Relaxed structures from a DFT study of SiCl4 adsorbed on hydroxylated β-Ga2O3(010), with 5.8 terminal OH and 5.8 bridging OH per nm²

They can include metastable forms and reference structures, such as a clean host or a free molecule. Learned potentials proposed many of the starting structures, and made any amorphous part.

A slab (Cl4Ga48H32O88Si), relaxed in r2SCAN+rVV10 with the first 64 atoms held:
173
Lattice="11.595 0 0 -2.9132 11.8541 0 0 0 33" pbc="T T F"
H 0.086 2.013 5
H 5.877 2.017 5.003
H 3.481 5.823 5.08
H 9.279 5.826 5.08
H 0.776 6.104 5.14
H 6.575 6.106 5.142
H 3.143 9.469 5.338
H 8.938 9.467 5.337
O 2.661 6.245 5.365
O 8.458 6.245 5.366
O -0.102 5.953 5.536
O 5.697 5.956 5.538
O 2.764 10.25 5.752
O 8.56 10.249 5.751
O -0.211 1.915 5.909
O 5.583 1.913 5.912
H -0.789 7.461 6.334
H 5.008 7.463 6.335
H 4.661 0.448 6.402
H 10.461 0.448 6.402
H -1.98 11.414 6.382
H 3.818 11.414 6.382
H 4.384 3.201 6.571
H 10.173 3.206 6.567
Ga 0.117 4.928 7.009
Ga 5.914 4.929 7.009
Ga 2.827 6.977 6.999
Ga 8.624 6.977 7
O 1.466 0.061 7.066
O 7.263 0.061 7.067
O -1.32 7.886 7.054
O 4.476 7.888 7.054
O 1.3 11.826 7.138
O 7.098 11.827 7.137
O 1.547 3.789 7.156
O 7.344 3.789 7.156
O 4.306 3.982 7.152
O 10.102 3.982 7.155
O 1.374 8.075 7.207
O 7.172 8.075 7.207
Ga 1.709 9.922 7.244
Ga 7.506 9.922 7.244
Ga 1.116 1.959 7.26
Ga 6.912 1.959 7.261
Ga 2.921 4.041 8.534
Ga 8.717 4.042 8.535
Ga 4.236 1.048 8.644
Ga 10.034 1.049 8.644
O 2.686 2.036 8.598
O 8.483 2.036 8.598
O 0.06 5.902 8.586
O 5.857 5.903 8.587
O 2.857 5.961 8.554
O 8.654 5.961 8.554
Ga -0.029 7.827 8.558
Ga 5.768 7.827 8.558
O 0.17 9.835 8.603
O 5.967 9.835 8.604
Ga -1.381 10.825 8.586
Ga 4.416 10.825 8.587
O 2.834 9.941 8.747
O 8.632 9.941 8.747
O 0.025 1.931 8.768
O 5.823 1.93 8.769
O -1.286 7.884 10.04
O 4.507 7.883 10.047
O 1.537 3.855 10.14
O 7.339 3.85 10.135
O 4.143 3.993 10.059
O 9.938 3.981 10.069
Ga -0.045 4.841 10.081
Ga 5.764 4.842 10.076
Ga 2.902 6.999 10.074
Ga 8.701 7.006 10.063
O 1.332 8.011 10.131
O 7.127 8.008 10.14
O -1.404 11.821 10.148
O 4.401 11.822 10.143
O 10.075 0.042 10.187
O 4.273 0.051 10.192
Ga 1.327 1.878 10.22
Ga 7.128 1.884 10.213
Ga 1.545 9.994 10.199
Ga 7.345 9.985 10.211
O 8.579 2.044 11.643
O 2.767 2.071 11.647
Ga 8.79 4.045 11.617
Ga 2.968 4.06 11.581
O 0.029 5.887 11.596
O 5.834 5.894 11.59
O 2.812 5.979 11.603
O 8.611 5.967 11.576
Ga -0.103 7.805 11.556
Ga 5.678 7.809 11.571
O 0.104 9.809 11.641
Ga 4.342 1.07 11.738
Ga 10.151 1.052 11.73
O 0.157 1.936 11.747
O 5.966 1.917 11.735
O 5.9 9.79 11.654
O 2.721 9.932 11.721
O 8.513 9.928 11.725
Ga -1.477 10.802 11.689
Ga 4.334 10.797 11.669
O 4.228 4.02 13.04
O -1.398 7.88 13
O 7.423 3.9 13.143
O 10.017 4.033 13.108
Ga 5.848 4.832 13.091
Ga 0.015 4.899 13.144
Ga 2.82 6.981 13.146
Ga 8.625 6.96 13.103
O 4.425 7.85 13.053
O 1.252 7.952 13.127
Ga 1.409 1.905 13.24
Ga 7.236 1.899 13.217
O 1.587 3.927 13.218
O 7.083 7.976 13.193
Ga 1.455 9.966 13.186
O -1.422 11.832 13.218
O 4.381 11.805 13.228
O 4.312 0.042 13.276
Ga 7.301 9.944 13.252
O 7.198 11.85 13.258
O 8.614 2.086 14.546
Ga -0.297 7.887 14.503
O 5.863 2.03 14.601
O 2.779 2.124 14.556
Ga 3.142 4.01 14.585
O 5.874 5.925 14.581
O 8.674 5.95 14.645
Ga 5.554 7.834 14.553
O 0.142 9.71 14.616
O 5.899 9.707 14.64
O 0.083 1.909 14.73
Ga 8.876 3.983 14.709
O 0.092 6.019 14.652
O 2.87 5.952 14.691
O 2.808 9.782 14.661
O 8.677 9.948 14.675
Ga 4.414 10.729 14.696
Ga 10.056 1.024 14.777
Ga 4.257 1.116 14.808
Ga -1.288 10.863 14.781
H -0.104 2.765 15.199
H 6.362 5.535 15.336
H 8.736 9.18 15.273
H 6.126 2.594 15.356
H -0.367 5.486 15.353
H 3.412 6.414 15.379
H 9.101 6.465 15.37
H 2.252 10.048 15.413
O 10.46 4.018 15.804
O -1.582 7.852 15.89
O 4.594 7.539 16.099
O 3.948 3.79 16.193
O 4.638 0.122 16.297
H 1.589 0.815 16.258
O -0.987 11.766 16.309
O 9.789 0.219 16.391
O 4.113 11.504 16.394
Cl 7.353 4.028 16.524
H 3.106 11.802 16.533
H 4.384 4.567 16.556
H 4.405 8.311 16.638
H 7.69 0.278 16.719
H 10.253 3.91 16.739
H -1.288 8.043 16.785
H 0.893 11.78 16.763
Si 10.337 0.139 17.875
Cl 0.04 1.655 18.312
Cl 8.289 10.196 18.272
Cl 8.756 0.341 19.157

A slab (Ga48H32O88), relaxed in r2SCAN+rVV10 with the first 64 atoms held:
168
Lattice="11.595 0 0 -2.9132 11.8541 0 0 0 29" pbc="T T F"
H 0.086 2.013 5
H 5.877 2.017 5.003
H 3.481 5.823 5.08
H 9.279 5.826 5.08
H 0.776 6.104 5.14
H 6.575 6.106 5.142
H 3.143 9.469 5.338
H 8.938 9.467 5.337
O 2.661 6.245 5.365
O 8.458 6.245 5.366
O -0.102 5.953 5.536
O 5.697 5.956 5.538
O 2.764 10.25 5.752
O 8.56 10.249 5.751
O -0.211 1.915 5.909
O 5.583 1.913 5.912
H -0.789 7.461 6.334
H 5.008 7.463 6.335
H 4.661 0.448 6.402
H 10.461 0.448 6.402
H -1.98 11.414 6.382
H 3.818 11.414 6.382
H 4.384 3.201 6.571
H 10.173 3.206 6.567
Ga 0.117 4.928 7.009
Ga 5.914 4.929 7.009
Ga 2.827 6.977 6.999
Ga 8.624 6.977 7
O 1.466 0.061 7.066
O 7.263 0.061 7.067
O -1.32 7.886 7.054
O 4.476 7.888 7.054
O 1.3 11.826 7.138
O 7.098 11.827 7.137
O 1.547 3.789 7.156
O 7.344 3.789 7.156
O 4.306 3.982 7.152
O 10.102 3.982 7.155
O 1.374 8.075 7.207
O 7.172 8.075 7.207
Ga 1.709 9.922 7.244
Ga 7.506 9.922 7.244
Ga 1.116 1.959 7.26
Ga 6.912 1.959 7.261
Ga 2.921 4.041 8.534
Ga 8.717 4.042 8.535
Ga 4.236 1.048 8.644
Ga 10.034 1.049 8.644
O 2.686 2.036 8.598
O 8.483 2.036 8.598
O 0.06 5.902 8.586
O 5.857 5.903 8.587
O 2.857 5.961 8.554
O 8.654 5.961 8.554
Ga -0.029 7.827 8.558
Ga 5.768 7.827 8.558
O 0.17 9.835 8.603
O 5.967 9.835 8.604
Ga -1.381 10.825 8.586
Ga 4.416 10.825 8.587
O 2.834 9.941 8.747
O 8.632 9.941 8.747
O 0.025 1.931 8.768
O 5.823 1.93 8.769
O 4.151 3.981 10.048
O 9.952 3.979 10.049
O -1.289 7.88 10.038
O 4.506 7.886 10.039
O 1.54 3.848 10.132
O 7.341 3.845 10.135
Ga -0.034 4.846 10.082
Ga 5.766 4.839 10.072
Ga 2.902 7.006 10.068
Ga 8.694 7.01 10.059
O 1.333 8.014 10.139
O 7.126 8.017 10.138
O 4.275 0.05 10.19
O 10.07 0.052 10.193
Ga 1.325 1.869 10.217
Ga 7.128 1.869 10.221
Ga 1.548 9.994 10.214
Ga 7.342 9.996 10.211
O -1.401 11.815 10.155
O 4.393 11.814 10.157
Ga 8.794 4.037 11.569
Ga 2.98 4.052 11.558
O 0.053 5.897 11.595
O 5.844 5.906 11.572
O 2.818 5.967 11.587
O 8.611 5.954 11.565
Ga -0.116 7.813 11.559
Ga 5.668 7.825 11.567
Ga 4.356 1.069 11.731
O 0.163 1.925 11.747
O 5.976 1.92 11.747
O 2.775 2.064 11.655
O 8.581 2.055 11.66
O 0.095 9.796 11.65
O 5.885 9.808 11.652
O 2.707 9.941 11.749
O 8.493 9.95 11.736
Ga -1.48 10.801 11.706
Ga 4.317 10.816 11.715
Ga 10.149 1.047 11.751
O 4.287 4.01 13.001
O 10.088 4.013 13.02
O -1.412 7.841 12.999
O 4.371 7.856 13.017
Ga 0.073 4.904 13.14
Ga 5.878 4.893 13.09
Ga 2.794 6.958 13.133
Ga 8.586 6.973 13.084
Ga 1.416 1.9 13.227
O 1.638 3.928 13.162
O 7.428 3.905 13.169
O 1.239 7.944 13.174
O 7.028 7.949 13.152
Ga 1.456 9.965 13.24
Ga 7.235 9.96 13.246
O -1.41 11.825 13.242
O 4.281 0.039 13.253
O 10.093 0.032 13.296
Ga 7.229 1.896 13.26
O 4.379 11.829 13.265
Ga 3.192 4.001 14.508
Ga 8.988 4.01 14.538
Ga -0.323 7.867 14.512
Ga 5.474 7.852 14.533
O 2.783 2.166 14.62
O 8.624 2.167 14.607
O 8.595 5.91 14.605
O 5.872 5.957 14.61
O 0.075 9.706 14.611
O 5.849 9.689 14.599
O 8.633 9.837 14.607
O 0.103 2.006 14.705
O 5.844 1.96 14.663
O 2.829 5.894 14.675
O 0.045 5.968 14.681
O 2.759 9.914 14.749
Ga 4.22 1.04 14.81
Ga -1.384 10.814 14.797
Ga 4.419 10.816 14.82
Ga 10.062 1.048 14.854
H 5.775 2.748 15.232
H 8.663 9.092 15.232
H 5.418 5.467 15.337
H 9.05 6.398 15.332
H 0.658 1.701 15.449
H -0.484 5.467 15.367
H 3.357 6.403 15.359
H 2.217 10.31 15.47
O 4.512 4.043 15.863
O -1.628 7.807 15.876
O 10.034 4.341 16.035
O 4.412 7.526 16.021
O 4.373 0.014 16.287
O -1.432 11.793 16.312
H 4.035 8.31 16.429
O 4.598 11.556 16.445
O 10.281 0.331 16.481
H 10.377 3.557 16.472
H 6.727 0.199 16.704
H -2.334 11.752 16.679
H 0.59 11.763 16.703
H 9.414 0.039 16.808
H 4.215 4.02 16.776
H -1.322 7.816 16.786
